Relaxed structures: In0.8125Al0.125Ga0.0625As/In0.6875Al0.3125As on In0.625Al0.375As(001)

Each layer is strained to the substrate's lattice, and an alloy is one quasirandom cell.

Bulk In0.8125Al0.125Ga0.0625As, strained in its (001) plane (2 Al, 16 As, 1 Ga and 13 In atoms), relaxed in r2SCAN+rVV10:
32
Lattice="8.3835 0 0 0 8.3835 0 0 0 12.1708" pbc="T T T"
Al 4.231 4.228 0.759
In 8.347 4.227 0.764
In 4.229 8.35 0.757
In 8.341 8.344 0.761
As 2.197 4.208 2.161
As 6.187 4.293 2.281
As 2.094 8.377 2.254
As 6.285 8.284 2.373
In 2.112 2.122 3.774
In 6.272 2.118 3.776
In 2.11 6.268 3.775
Al 6.27 6.268 3.774
As 4.293 6.286 5.231
As 8.281 6.274 5.206
As 8.374 2.104 5.325
As 4.201 2.096 5.352
In 4.23 4.232 6.847
In 8.345 4.229 6.842
In 8.344 8.341 6.846
In 4.227 8.342 6.851
As 2.096 4.2 8.342
As 2.103 8.375 8.367
As 6.287 4.29 8.459
As 6.275 8.283 8.483
In 2.121 2.111 9.918
In 6.267 2.109 9.92
In 2.119 6.272 9.914
Ga 6.271 6.271 9.918
As 8.288 6.285 11.323
As 8.377 2.093 11.438
As 4.291 6.19 11.412
As 4.206 2.196 11.529

A superlattice of the two layers (10 Al, 48 As, 1 Ga and 37 In atoms), relaxed in r2SCAN:
96
Lattice="8.3835 0 0 0 8.3835 0 0 0 36.1805" pbc="T T T"
Al 4.206 4.203 0.8
In 8.365 4.203 0.761
In 4.209 8.369 0.809
In 8.361 8.368 0.799
As 2.184 4.179 2.204
As 2.09 0.015 2.314
As 6.196 4.289 2.277
As 6.289 8.285 2.388
In 2.109 2.125 3.834
In 6.276 2.12 3.79
In 2.105 6.262 3.79
Al 6.274 6.263 3.779
As 4.296 6.283 5.236
As 8.277 6.271 5.218
As 4.215 2.096 5.377
As 8.362 2.102 5.357
In 4.234 4.235 6.86
In 8.341 4.232 6.857
In 4.231 8.336 6.863
In 8.34 8.335 6.861
As 2.096 4.202 8.347
As 2.103 8.374 8.377
As 6.288 4.293 8.469
As 6.276 8.28 8.498
In 2.12 2.116 9.923
In 6.272 2.113 9.923
In 2.117 6.27 9.919
Ga 6.275 6.268 9.927
As 8.287 6.274 11.33
As 8.377 2.105 11.448
As 4.294 6.184 11.406
As 4.209 2.202 11.526
Al 4.233 4.231 12.926
In 4.234 8.347 12.903
In 8.337 8.342 12.919
In 8.343 4.231 12.963
As 2.215 4.223 14.336
As 2.098 8.366 14.385
As 6.165 4.3 14.473
As 6.28 8.281 14.524
In 2.14 2.105 15.893
In 6.247 2.101 15.938
In 2.136 6.29 15.944
Al 6.245 6.29 15.952
As 8.285 6.28 17.335
As 0.016 2.106 17.406
As 4.179 1.992 17.531
As 4.29 6.396 17.461
In 4.203 4.21 18.932
In 8.372 4.212 18.93
Al 4.204 8.372 18.948
In 8.373 8.366 18.938
As 6.178 0.011 20.412
As 2.206 8.366 20.395
As 2.097 4.207 20.46
As 6.288 4.18 20.478
In 2.135 2.09 21.989
In 6.25 2.089 22.021
In 2.138 6.294 22.012
In 6.25 6.294 21.982
As 0.007 2.087 23.518
As 8.368 6.299 23.489
As 4.184 2.197 23.637
As 4.213 6.186 23.61
Al 4.209 4.209 25.069
In 8.361 4.209 25.063
In 4.212 8.37 25.057
In 8.358 8.369 25.058
As 2.202 4.295 26.497
As 6.176 4.191 26.586
As 2.094 8.282 26.56
As 6.284 0.002 26.65
In 2.13 2.103 27.956
Al 6.253 2.098 27.959
Al 2.128 6.285 27.953
Al 6.256 6.287 27.956
As 0.002 6.276 29.238
As 8.282 2.106 29.327
As 4.191 6.386 29.35
As 4.294 1.998 29.438
In 4.207 4.212 30.844
Al 4.208 8.364 30.849
In 8.367 4.214 30.85
In 8.368 8.361 30.853
As 2.209 0.007 32.296
As 6.173 8.364 32.324
As 2.099 4.18 32.371
As 6.284 4.205 32.4
In 2.14 2.082 33.924
In 6.248 2.082 33.903
In 2.141 6.297 33.887
In 6.246 6.298 33.927
As 8.37 2.071 35.416
As 0.012 6.308 35.393
As 4.181 6.189 35.529
As 4.211 2.189 35.55
